Relaxed structures: AuSi3 on amorphous ZrO2

The learned potential PET-MAD made the oxide and the electrode by melting and quenching. DFT then relaxed the atoms toward forces of 0.1 eV/Å.

A periodic stack of oxide and electrode (Au21O84Si61Zr42), relaxed in r2SCAN:
208
Lattice="10.5 0 0 0 10.5 0 0 0 28.376" pbc="T T T"
Zr 9.515 0.177 0.107
Zr 1.802 8.087 0.129
O 0.13 9.077 0.248
O 3.013 4.031 0.361
Zr 7.214 2.922 0.472
Zr 9.542 5.662 0.456
O 3.165 1.203 0.72
O 0.502 3.884 0.904
O 0.756 6.525 1.047
O 3.438 6.522 0.954
O 6.051 6.922 1.024
O 8.795 1.838 1.094
O 5.679 9.45 1.115
O 0.663 1.202 1.231
O 5.693 4.249 1.467
O 8.393 4.382 1.543
O 2.896 9.091 1.494
Zr 2.073 5.132 1.831
O 8.435 9.723 1.825
O 8.778 6.881 1.941
O 6.283 1.769 1.959
Zr 4.495 7.894 2.185
Zr 2.235 0.395 2.429
Zr 10.129 2.667 2.518
Zr 7.062 5.808 2.563
Zr 6.707 10.407 2.63
Zr 5.234 3.089 3.18
O 3.358 4.235 3.175
Zr 9.241 8.348 3.238
O 5.197 6.362 3.32
O 0.536 9.358 3.3
O 0.541 4.415 3.417
O 3.726 1.61 3.454
O 2.721 6.981 3.476
O 1.202 1.827 3.551
O 8.816 1.962 3.849
O 5.459 9.112 3.784
O 6.802 4.211 3.894
O 7.667 7.119 4.106
O 2.946 9.761 4.079
O 6.066 1.157 4.41
O 7.949 9.68 4.388
O 10.483 7.05 4.486
Zr 2.416 3.055 4.747
Zr 1.618 8.279 4.69
Zr 3.904 5.823 4.859
Zr 4.321 0.293 5.067
O 4.669 3.794 5.213
Zr 0.026 5.07 5.349
Zr 8.072 1.051 5.363
O 2.176 4.973 5.518
Zr 6.635 8.125 5.498
O 8.659 4.617 5.627
O 0.65 3.021 5.866
O 5.696 6.266 5.87
O 2.911 1.474 6.003
Zr 6.713 4.441 5.991
O 3.191 7.465 6.046
O 1.395 9.628 6.41
O 9.562 0.684 6.534
O 5.303 9.607 6.493
O 7.024 2.379 6.616
Zr 0.905 1.247 6.831
Au 10.171 7.067 7.625
Si 8.354 8.651 7.57
Si 3.204 7.641 7.727
Si 1.194 8.832 7.895
Si 4.864 9.328 8.143
Si 6.959 2.388 8.319
Au 7.553 6.323 8.254
Au 3.651 5.422 8.803
Si 9.607 5.059 9.039
Si 1.289 2.409 9.138
Au 9.201 2.686 9.13
Si 5.909 4.37 9.065
Si 5.444 7.121 9.074
Si 1.267 5.889 9.196
Si 6.193 0.431 9.428
Si 1.303 10.494 9.608
Si 8.002 9.456 9.745
Au 3.724 0.314 9.836
Si 3.512 3.047 9.758
Si 8.763 0.919 10.767
Si 8.404 5.737 11.025
Si 1.591 7.309 11.126
Si 0.275 2.529 11.255
Au 6.892 3.79 11.355
Si 5.394 7.636 11.401
Si 3.377 8.847 11.415
Si 0.252 0.045 11.703
Si 6.549 1.27 11.725
Au 7.946 8.025 11.835
Si 10.241 4.634 12.032
Si 3.134 3.464 12.085
Si 10.326 8.371 12.436
Si 1.867 5.432 12.534
Au 1.892 1.501 12.815
Si 5.197 3.677 13.113
Si 5.182 6.055 13.198
Si 8.52 3.707 13.252
Si 3.258 10.076 13.409
Au 5.71 10.283 13.594
Si 8.121 9.824 13.793
Si 9.005 1.534 13.955
Si 7.255 6.866 13.989
Au 0.457 8.125 14.741
Si 1.786 5.95 14.823
Si 5.754 8.212 15.169
Si 5.953 3.325 15.347
Au 2.314 3.413 15.344
Au 7.869 4.938 15.264
Si 3.999 6.544 15.257
Si 0.253 2.115 15.41
Si 2.392 9.652 15.581
Si 8.89 9.393 15.983
Si 3.304 1.335 16.127
Si 8.086 2.256 16.088
Au 5.713 1.144 16.343
Si 4.269 4.495 16.378
Si 0.376 0.029 16.501
Si 0.212 6.064 16.687
Si 6.868 6.606 16.889
Au 9.839 3.747 16.985
Si 3.341 8.144 17.113
Si 8.934 7.532 17.329
Au 5.729 9.072 17.436
Au 7.949 0.385 17.859
Au 2.022 6.443 18.315
Si 3.157 1.273 18.427
Si 3.957 4.902 18.695
Si 0.558 0.384 18.83
Si 6.193 5.618 18.93
Si 3.762 9.621 18.996
Au 1.161 2.677 19.229
Au 8.37 4.529 19.274
Si 0.256 4.875 19.25
Au 6.081 3.02 19.38
Si 8.891 8.153 19.615
Au 1.554 8.869 19.8
Si 3.714 2.929 19.927
Si 9.096 10.446 20.087
Si 6.696 0.862 20.183
Si 6.832 7.335 20.371
Si 0.235 6.96 20.477
Si 5.536 9.309 20.496
O 6.779 1.222 21.904
O 2.938 7.238 21.86
O 7.021 6.888 21.993
Zr 2.229 2.113 22.147
O 0.142 2.292 22.065
Zr 10.442 4.415 22.074
O 3.482 0.512 22.249
O 8.479 3.666 22.208
O 1.957 4.267 22.151
O 5.099 4.934 22.19
O 10.456 6.593 22.166
O 5.275 9.252 22.222
Zr 8.759 1.649 22.426
Zr 3.378 5.595 22.781
Zr 3.136 8.974 22.791
Zr 6.843 4.663 22.985
O 1.187 9.711 23.194
Zr 5.201 1.084 23.389
O 3.757 2.764 23.353
O 8.512 8.889 23.501
Zr 6.497 8.087 23.61
Zr 10.432 8.175 23.622
O 6.276 2.876 23.829
O 4.457 7.548 24.024
O 0.028 4.316 24.182
O 1.55 1.795 24.33
O 6.469 10.251 24.35
O 8.987 1.375 24.414
O 6.7 6.107 24.362
O 1.771 7.468 24.482
O 2.779 5.045 24.661
O 3.354 9.802 24.687
O 8.022 4.127 25.049
O 9.773 6.769 25.01
Zr 3.088 3.044 25.228
Zr 1.492 0.048 25.323
Zr 8.255 10.004 25.32
O 4.824 1.583 25.435
O 10.25 9.486 25.396
Zr 1.023 5.691 25.54
Zr 9.775 2.993 25.701
O 7.279 8.107 25.689
Zr 6.349 3.053 25.946
Zr 8.1 6.053 25.916
Zr 3.604 7.956 25.851
O 1.334 3.66 26.399
O 4.522 4.037 26.395
O 2.672 1.481 26.629
O 5.048 9.343 26.832
O 8.111 2.391 26.909
O 9.769 4.97 26.865
O 2.186 6.725 26.942
O 0.076 1.332 26.962
O 5.061 6.876 26.968
O 2.404 9.357 26.971
Zr 4.336 0.605 27.414
O 6.75 4.577 27.448
O 7.941 9.948 27.38
O 5.754 1.943 27.76
O 8.214 6.903 27.776
Zr 6.554 8.273 27.8
Zr 4.762 5.195 28.118
Zr 1.672 2.455 28.186

A periodic stack of oxide and electrode (Au21O84Si61Zr42), relaxed in r2SCAN:
208
Lattice="10.5 0 0 0 10.5 0 0 0 28.296" pbc="T T T"
Zr 6.261 8.272 0.142
Zr 7.739 1.531 0.34
Zr 3.76 10.387 0.387
Zr 3.524 3.207 0.758
O 7.294 3.529 0.927
O 6.879 10.256 0.912
O 5.597 6.468 1.155
O 9.632 2.224 1.302
O 1.675 2.494 1.26
O 4.535 8.735 1.295
O 10.047 4.739 1.38
Zr 9.426 6.702 1.361
O 1.969 10.226 1.403
O 7.773 8.018 1.542
O 4.426 1.43 1.706
O 1.959 7.266 1.683
O 10.125 10.299 1.916
O 3.765 4.711 2.079
Zr 3.863 6.956 2.309
O 7.563 1.5 2.586
Zr 8.557 3.54 2.595
Zr 8.203 9.698 2.576
Zr 0.751 1.587 2.74
O 8.134 5.616 2.787
Zr 1.198 8.764 2.813
O 9.857 7.893 2.991
Zr 5.587 1.13 3.443
O 3.193 8.51 3.542
O 6.474 9.757 3.741
O 10.182 2.944 3.772
O 2.369 2.639 3.899
O 5.549 3.125 3.864
O 1.265 0.06 4.036
Zr 3.673 4.257 4.064
O 2.209 5.676 4.148
O 4.815 6.17 4.146
O 8.934 10.179 4.543
O 8.069 3.834 4.683
Zr 8.071 5.971 4.746
O 3.965 0.602 4.787
O 1.056 8.318 5.171
O 7.105 7.691 5.255
O 6.543 1.167 5.439
Zr 3.191 9.252 5.377
O 9.899 5.639 5.485
Zr 1.395 6.37 5.739
Zr 7.274 9.772 5.707
Zr 2.583 1.878 5.788
Zr 9.863 3.444 5.823
Zr 0.123 10.15 5.818
Zr 6.32 3.142 5.893
O 4.088 3.302 5.881
O 0.338 1.679 5.986
Zr 5.314 6.849 6.005
O 6.555 5.268 6.054
O 3.306 7.246 6.118
O 1.504 4.008 6.225
O 5.138 9.068 6.354
O 2.078 10.423 6.543
O 9.107 9.17 6.812
O 8.242 2.717 6.941
Si 1.601 3.941 7.937
Si 5.057 9.283 8.081
Si 5.278 3.248 8.489
Si 9.263 9.187 8.519
Si 8.44 2.413 8.602
Au 1.705 6.362 8.574
Au 4.217 1.058 8.706
Au 9.945 4.574 8.717
Si 6.738 0.412 8.806
Au 7.063 8.075 8.821
Si 1.868 1.795 8.95
Si 3.694 4.859 8.915
Si 10.102 0.847 9.098
Si 4.665 7.048 9.145
Au 2.948 8.852 9.145
Si 7.948 5.762 9.38
Si 0.507 8.132 9.672
Si 6.98 3.634 10.045
Si 9.837 6.481 10.947
Si 1.747 2.934 11.013
Si 6.232 0.33 11.131
Si 3.212 4.735 11.268
Au 1.641 9.705 11.344
Si 9.811 0.011 11.35
Au 7.456 7.054 11.429
Si 4.989 6.809 11.543
Au 10.224 4.037 11.675
Si 7.812 9.358 11.954
Si 4.074 10.342 12.029
Au 6.897 2.521 12.21
Si 9.301 1.995 12.54
Si 2.546 1.502 12.608
Si 5.173 4.256 12.557
Au 3.552 8.019 13.114
Si 2.232 5.932 13.197
Si 10.322 6.252 13.293
Si 6.729 5.926 13.463
Au 0.624 0.023 13.759
Si 6.811 1.019 14.24
Au 8.749 4.527 14.307
Si 7.626 9.277 14.322
Si 4.727 10.289 14.37
Au 3.667 4.328 14.493
Si 5.683 7.899 14.639
Si 10.217 2.342 14.733
Si 2.078 2.343 14.773
Si 1.839 8.671 14.775
Au 9.735 8.172 14.863
Si 7.453 2.822 15.622
Au 2.914 0.373 15.918
Si 2.809 5.973 16.087
Si 5.375 3.816 16.274
Si 0.849 7.11 16.435
Au 8.389 6.393 16.573
Si 9.716 1.151 16.724
Si 4.756 7.224 16.719
Si 8.653 9.536 16.807
Au 2.418 3.653 17.056
Si 1.998 8.959 17.361
Si 6.262 5.63 17.546
Si 6.552 10.283 17.662
Si 1.196 0.597 17.795
Si 6.67 2.132 17.889
Au 8.94 3.078 17.984
Au 4.398 9.249 17.989
Si 4.465 2.811 18.293
Si 0.57 4.185 18.56
Si 8.685 5.378 18.733
Au 0.179 6.659 18.991
Si 9.332 8.761 18.981
Si 4.271 0.775 19.459
Si 2.178 7.98 19.49
Au 9.561 0.643 19.718
Si 6.733 5.169 19.919
Si 6.73 0.675 19.976
Si 1.837 1.005 20.042
Si 3.951 4.105 20.148
Si 1.697 3.38 20.433
Si 3.713 6.453 20.352
Si 7.421 8.935 20.393
Si 5.949 7.18 20.812
Si 1.961 9.486 21.275
O 4.572 3.757 21.707
O 2.847 6.37 21.847
O 9.688 6.412 21.802
O 8.419 2.606 22.044
O 1.276 3.912 22.008
O 8.1 8.981 22.027
O 3.564 9.477 21.988
Zr 6.572 3.489 22.439
Zr 7.99 0.542 22.475
O 6.029 1.298 22.79
Zr 0.882 6.332 22.853
Zr 8.229 7.001 22.995
Zr 4.375 7.71 22.99
Zr 10.204 2.914 23.073
Zr 4.15 0.585 23.207
O 9.988 0.662 23.177
O 7.245 5.155 23.339
O 2.896 2.086 23.406
Zr 3.395 4.088 23.482
Zr 0.59 9.525 23.725
O 9.972 4.777 23.796
O 4.457 5.902 23.827
O 2.16 7.937 23.833
O 10.031 7.779 23.933
O 6.353 7.694 24.031
O 5.375 3.566 24.205
O 1.892 5.22 24.261
O 4.55 9.273 24.398
O 8.543 2.706 24.535
O 7.81 0.112 24.561
O 2.181 10.392 24.62
O 0.541 2.289 24.867
Zr 6.054 6.002 25.098
O 4.577 1.076 25.194
O 8.302 6.455 25.228
O 3.224 3.547 25.577
Zr 8.889 4.434 25.564
Zr 6.209 9.984 25.638
Zr 2.35 1.624 25.735
Zr 9.374 1.223 25.752
Zr 2.839 8.49 25.791
O 10.256 9.712 25.8
Zr 5.287 2.79 26.135
O 6.865 4.351 26.216
O 3.63 6.734 26.183
O 1.117 7.351 26.232
Zr 2.042 5.479 26.276
Zr 9.416 7.825 26.353
O 0.054 4.888 26.64
O 7.556 8.823 26.695
O 6.625 1.362 26.814
O 6.014 6.75 26.959
O 9.023 2.879 27.077
O 0.826 1.514 27.179
O 4.912 9.441 27.16
O 2.29 9.794 27.254
O 3.649 1.711 27.48
O 9.066 0.382 27.669
O 4.943 3.976 27.8
O 8.394 6.208 27.942
O 2.157 4.319 27.953
Zr 0.236 3.446 28.239
Zr 6.572 5.188 28.246
Zr 0.409 10.147 28.169
O 10.15 8.221 28.273

A periodic stack of oxide and electrode (Au21O84Si61Zr42), relaxed in r2SCAN:
208
Lattice="10.5 0 0 0 10.5 0 0 0 28.344" pbc="T T T"
Zr 1.321 5.832 0.109
Zr 7.861 9.586 0.126
O 4.188 10.455 0.175
Zr 7.487 2.88 0.337
Zr 3.584 8.56 0.268
O 0.46 0.758 0.4
Zr 1.672 2.372 0.552
O 5.686 1.857 0.791
O 8.204 0.954 0.874
O 6.011 4.465 0.862
O 4.58 6.701 0.924
O 2.049 7.429 1.224
O 6.237 9.267 1.279
O 7.531 6.949 1.354
O 2.101 4.347 1.531
Zr 4.398 3.587 1.648
O 10.366 6.199 1.604
O 3.126 1.579 1.889
O 9.025 9.221 1.927
Zr 4.968 0.348 2.22
Zr 9.707 0.73 2.185
O 8.389 3.309 2.152
Zr 8.575 5.399 2.239
O 3.808 9.011 2.377
O 0.68 2.248 2.558
Zr 0.372 7.904 2.818
Zr 3.864 6.94 2.877
Zr 7.262 8.402 2.943
O 0.814 9.954 2.9
O 5.239 2.431 3.087
O 4.013 4.824 3.254
O 5.857 7.032 3.352
O 6.465 10.281 3.534
Zr 2.044 0.998 3.616
Zr 1.457 4.395 3.563
O 1.882 6.564 3.585
O 9.027 7.262 3.626
O 9.999 4.514 3.73
O 8.764 1.171 3.899
O 7.368 4.951 3.969
O 3.889 0.486 4.328
O 2.558 2.904 4.365
Zr 8.404 3.161 4.359
Zr 4.664 3.078 4.896
O 4.039 7.214 5.006
O 0.526 8.074 4.979
O 7.264 8.398 5.096
Zr 6.161 6.299 5.248
O 6.677 2.236 5.258
Zr 7.142 0.22 5.402
O 1.505 0.554 5.537
O 1.615 5.125 5.609
Zr 2.22 7.111 5.71
O 5.219 4.695 5.808
Zr 9.143 7.937 5.753
O 9.71 2.711 5.876
O 9.112 10.003 5.926
Zr 3.611 0.076 6.344
O 8.106 6.112 6.295
O 5.5 10.237 6.405
Zr 10.333 1.032 6.526
O 3.88 2.156 6.714
O 2.606 8.786 6.942
Si 1.843 4.745 7.217
Si 8.368 5.234 7.707
Si 2.667 2.711 7.769
Si 5.833 7.454 7.988
Au 6.947 3.379 8.302
Au 3.863 5.508 8.343
Si 7.877 0.886 8.433
Si 1.684 8.809 8.39
Si 10.487 5.198 8.486
Au 10.072 7.674 8.485
Si 7.759 8.916 8.63
Au 1.716 0.706 8.682
Si 6.822 5.842 9.439
Si 4.02 0.176 9.478
Si 9.95 1.411 9.524
Si 4.448 8.4 9.641
Si 5.967 1.538 9.779
Si 5.156 3.916 9.988
Au 2.741 3.462 10.123
Au 2.324 7.255 10.091
Si 0.211 3.604 10.205
Si 9.057 8.459 10.712
Au 6.634 8.635 10.941
Si 9.99 10.441 11.443
Au 8.351 6.297 11.544
Si 3.295 0.36 11.718
Au 8.903 3.696 11.768
Si 6.562 4.456 11.777
Si 0.517 7.264 11.893
Au 1.806 5.175 11.988
Au 6.767 1.745 12.068
Au 4.208 8.078 12.198
Si 2.53 2.586 12.433
Si 1.47 9.447 12.4
Si 5.426 10.352 12.812
Si 9.134 1.565 12.891
Au 6.956 8.442 13.636
Si 0.74 2.082 13.849
Si 5.483 4.918 13.769
Au 10.307 5.945 13.929
Si 4.162 2.995 14.025
Si 3.993 6.75 14.123
Si 1.189 10.379 14.553
Si 4.844 0.875 14.874
Si 8.173 2.379 14.958
Si 8.772 7.59 15.006
Si 1.98 5.873 15.076
Si 10.173 3.735 15.154
Au 6.714 4.159 15.727
Si 9.779 9.656 15.664
Si 3.14 3.977 15.842
Si 2.931 0.162 16.107
Si 4.841 7.358 16.236
Au 6.795 8.806 16.364
Au 6.551 1.281 16.477
Au 9.334 1.238 16.849
Si 2.302 2.231 17.141
Au 8.464 6.278 17.073
Si 4.75 5.164 17.197
Si 1.636 7.001 17.161
Si 0.192 3.224 17.389
Si 10.113 8.092 17.373
Si 3.287 8.672 17.408
Si 6.95 4.64 18.112
Au 0.821 10.289 18.373
Si 6.185 9.762 18.513
Si 5.527 1.482 18.732
Si 3.469 2.388 19.136
Si 1.788 5.926 19.236
Si 9.207 1.472 19.274
Si 10.469 4.474 19.385
Si 3.85 4.774 19.432
Si 7.293 2.794 19.451
Si 4.467 8.46 19.457
Si 8.446 5.986 19.666
Au 5.868 6.359 19.73
Si 9.497 8.123 19.669
Si 8.07 10.031 19.853
Si 1.982 0.886 20.209
Si 1.101 7.68 20.639
Si 0.23 2.521 20.705
Si 2.798 9.276 21.036
O 7.088 2.879 21.196
O 7.461 10.482 21.382
Zr 5.737 1.281 21.506
O 2.071 4.545 22.171
O 4.408 6.463 22.249
O 0.778 7.131 22.197
O 10.31 2.852 22.318
Zr 3.988 4.553 22.285
O 4.389 2.476 22.447
O 7.067 8.084 22.417
Zr 4.948 8.276 22.667
O 10.496 9.882 22.797
O 5.018 10.408 22.818
O 9.09 5.122 22.869
Zr 8.159 3.245 22.958
Zr 8.494 9.599 23.012
O 6.49 4.669 23.328
Zr 0.654 5.294 23.271
O 8.754 1.253 23.448
Zr 7.617 6.458 23.593
Zr 0.443 1.242 23.665
Zr 1.539 8.494 23.707
O 9.151 7.79 23.935
O 2.127 0.01 24.064
Zr 3.785 1.157 24.082
O 6.474 2.042 24.076
O 2.084 2.46 24.18
O 3.58 8.295 24.27
O 3.94 4.769 24.434
O 1.782 6.542 24.454
O 5.875 7.442 24.53
O 7.658 9.816 24.835
O 8.263 3.471 24.998
Zr 5.81 3.832 25.134
O 0.481 4.255 25.076
Zr 3.8 6.554 25.433
O 0.483 8.836 25.392
O 10.154 0.993 25.479
O 8.327 5.987 25.506
Zr 7.987 1.413 25.569
O 4.166 2.604 25.567
O 4.601 0.093 25.663
Zr 5.953 9.07 25.847
Zr 2.25 3.536 25.99
Zr 9.365 7.757 26.058
O 5.576 5.403 26.405
Zr 9.399 4.426 26.521
O 6.414 2.673 26.751
O 2.061 1.589 26.878
O 2.685 5.565 26.864
Zr 0.823 10.357 26.887
O 6.801 0.169 27.028
O 4.707 7.838 26.966
O 10.385 6.355 27.093
O 7.347 7.984 27.083
O 8.891 2.515 27.208
Zr 4.738 1.469 27.3
O 2.141 8.988 27.371
O 9.584 9.314 27.426
O 0.776 3.864 27.66
O 3.555 3.088 28.084
O 8.246 4.866 28.234
Zr 6.247 6.273 28.161

A periodic stack of oxide and electrode (Au21O84Si61Zr42), relaxed in r2SCAN:
208
Lattice="10.5 0 0 0 10.5 0 0 0 28.9659" pbc="T T T"
O 4.734 2.385 0.079
Zr 7.246 5.52 0.227
Zr 3.856 7.291 0.448
Zr 9.186 8.802 0.355
O 5.152 8.916 0.518
O 2.801 0.237 0.626
Zr 10.126 3.842 0.642
O 8.723 2.163 0.762
O 1.398 2.523 0.957
Zr 6.64 2.175 1.098
O 1.088 5.077 1.114
O 5.462 6.228 1.138
O 2.074 8.069 1.068
O 7.676 7.563 1.161
O 0.218 10.295 1.24
O 6.552 4.129 1.716
O 5.517 0.652 1.783
O 8.769 5.163 1.847
O 10.129 7.674 1.822
O 8.188 10.004 1.855
O 3.531 3.779 1.977
Zr 6.315 9.307 2.221
Zr 2.039 9.736 2.26
Zr 1.262 6.515 2.427
Zr 9.529 1.034 2.554
O 3.437 6.725 2.607
O 10.083 3.075 2.746
Zr 4.838 5.085 2.74
O 7.618 1.906 3.089
Zr 1.879 2.895 3.084
Zr 8.554 7.024 3.06
O 3.893 9.534 3.225
O 1.184 0.835 3.408
Zr 8.023 3.898 3.388
O 6.5 7.784 3.552
O 1.976 4.817 3.761
O 1.557 8.354 3.832
O 5.853 3.78 3.983
O 10.419 6.229 3.993
O 3.497 2.179 4.259
O 6.453 10.328 4.251
O 7.82 5.638 4.372
O 9.364 0.708 4.562
Zr 3.546 7.52 4.623
O 4.456 5.722 4.726
O 8.839 8.301 4.661
Zr 4.444 0.352 4.76
O 0.897 2.91 5.117
Zr 7.598 1.354 5.416
O 8.184 3.316 5.369
Zr 0.223 7.865 5.439
Zr 6.871 8.53 5.521
Zr 0.665 0.889 5.636
Zr 4.656 3.599 5.551
Zr 1.174 4.846 5.588
O 4.788 8.753 5.627
O 5.564 1.745 5.843
O 2.046 6.814 5.81
O 2.701 0.033 5.869
O 0.19 9.577 6.296
Zr 7.85 5.176 6.51
O 10.072 5.946 6.542
O 2.914 4.228 6.59
O 7.209 7.013 6.689
O 7.316 10.21 6.771
O 5.924 4.372 6.934
Si 2.779 10.351 7.588
Si 9.324 2.124 8.076
Au 1.223 1.492 8.35
Si 2.895 4.381 8.319
Si 9.998 5.753 8.288
Si 6.837 10.244 8.438
Si 6.093 4.349 8.65
Si 4.647 0.401 8.918
Si 3.544 6.567 8.88
Si 2.279 8.507 8.851
Si 0.685 3.829 8.957
Si 8.39 4.106 8.995
Au 4.399 2.81 9.381
Si 7.019 8.275 9.569
Si 5.7 6.393 9.662
Si 0.358 7.424 9.657
Si 8.178 1.085 9.889
Au 3.534 9.603 10.696
Si 8.953 8.173 10.802
Si 2.546 2.245 11
Au 3.9 6.466 11.343
Si 9.631 10.343 11.266
Au 0.701 3.875 11.361
Si 8.715 4.302 11.373
Si 1.484 6.333 11.492
Au 6.227 9.41 11.531
Si 1.443 0.241 11.556
Si 7.211 2.456 11.688
Si 4.835 2.416 12.099
Si 8.533 6.481 12.396
Au 1.825 8.611 12.654
Si 4.666 0.155 12.911
Si 1.996 4.424 13.393
Si 0.111 6.94 13.394
Si 9.687 0.655 13.466
Au 1.296 1.944 13.492
Si 4.647 6.334 13.638
Si 4.344 4.022 13.742
Si 7.554 1.524 13.895
Si 6.82 7.14 13.902
Au 6.854 9.67 14.163
Au 10.32 9.123 14.665
Au 3.17 0.033 14.752
Si 1.038 5.846 15.246
Si 0.814 3.493 15.49
Si 3.226 6.731 15.544
Au 7.257 3.176 15.635
Si 7.346 5.772 15.814
Si 8.216 8.371 15.83
Si 2.561 2.062 15.98
Si 4.56 3.288 16.011
Si 9.472 2.469 16.452
Si 3.634 8.864 16.496
Si 10.097 0.18 16.562
Au 9.555 6.37 16.688
Au 5.999 9.086 16.933
Si 3.934 5.246 17.23
Au 1.928 0.09 17.323
Si 5.83 6.641 17.46
Si 5.933 2.307 17.786
Si 8.418 9.718 17.873
Au 7.361 4.354 18.246
Si 9.864 2.984 18.728
Si 2.532 8.522 18.735
Si 2.309 4.921 19.017
Au 0.785 6.876 19.024
Au 6.742 0.417 19.122
Au 1.748 2.56 19.062
Si 9.527 5.223 19.226
Si 4.619 7.484 19.433
Si 9.726 8.683 19.523
Au 4.245 1.645 19.64
Au 7.189 6.71 19.616
Si 5.595 3.745 19.824
Si 2.373 0.117 19.927
Si 8.761 1.545 20.167
Si 4.083 5.433 20.47
Si 5.963 9.075 20.457
Si 0.116 0.036 20.666
Si 6.623 2.125 21.143
Si 8.146 8.287 21.289
Si 8.926 6.009 21.358
O 5.051 9.383 21.855
O 7.847 4.986 22.227
O 3.881 5.344 22.226
O 0.147 10.02 22.282
Zr 3.728 0.346 22.578
O 1.816 7.177 22.666
O 2.959 2.134 22.758
O 0.479 4.046 22.788
Zr 2.39 3.956 22.944
O 5.702 7.143 22.907
Zr 0.01 7.815 23.048
Zr 6.036 5.183 23.214
O 7.832 0.073 23.395
Zr 6.444 9.079 23.524
O 8.722 2.545 23.632
Zr 3.651 7.315 23.558
Zr 9.296 4.591 23.742
Zr 9.808 0.733 23.778
O 2.887 9.517 23.84
O 5.316 0.409 23.908
Zr 6.778 1.823 23.975
O 5.49 3.458 24.146
O 9.983 6.494 24.622
O 10.197 9.223 24.591
O 0.823 1.635 24.746
O 7.359 5.168 24.787
O 2.361 4.263 24.901
O 4.601 5.83 24.889
O 4.91 8.465 24.927
O 2.41 7.334 25.308
O 7.451 8.467 25.267
O 8.843 0.72 25.747
O 9.814 4.098 25.711
Zr 3.074 9.204 25.907
O 6.977 2.422 25.971
Zr 1.085 3.076 26.014
Zr 6.141 4.246 26.222
Zr 9.095 9.272 26.265
Zr 3.233 5.752 26.442
Zr 10.154 5.954 26.642
Zr 6.029 8.155 26.752
O 4.73 10.01 26.94
O 4.287 4.05 26.959
O 1.344 5.072 27.103
O 1.699 10.052 27.056
O 3.942 7.62 27.315
Zr 8.296 1.807 27.438
O 6.419 6.194 27.369
O 2.317 2.224 27.464
O 10.017 7.85 27.505
O 10.303 2.549 27.777
O 7.589 8.844 27.79
O 9.559 10.493 28.021
O 7.121 3.678 28.151
O 9.2 5.277 28.305
Zr 1.021 0.817 28.441
O 6.767 0.914 28.417
O 3.288 5.556 28.638
Zr 4.683 0.35 28.741
Zr 3.144 3.541 28.857
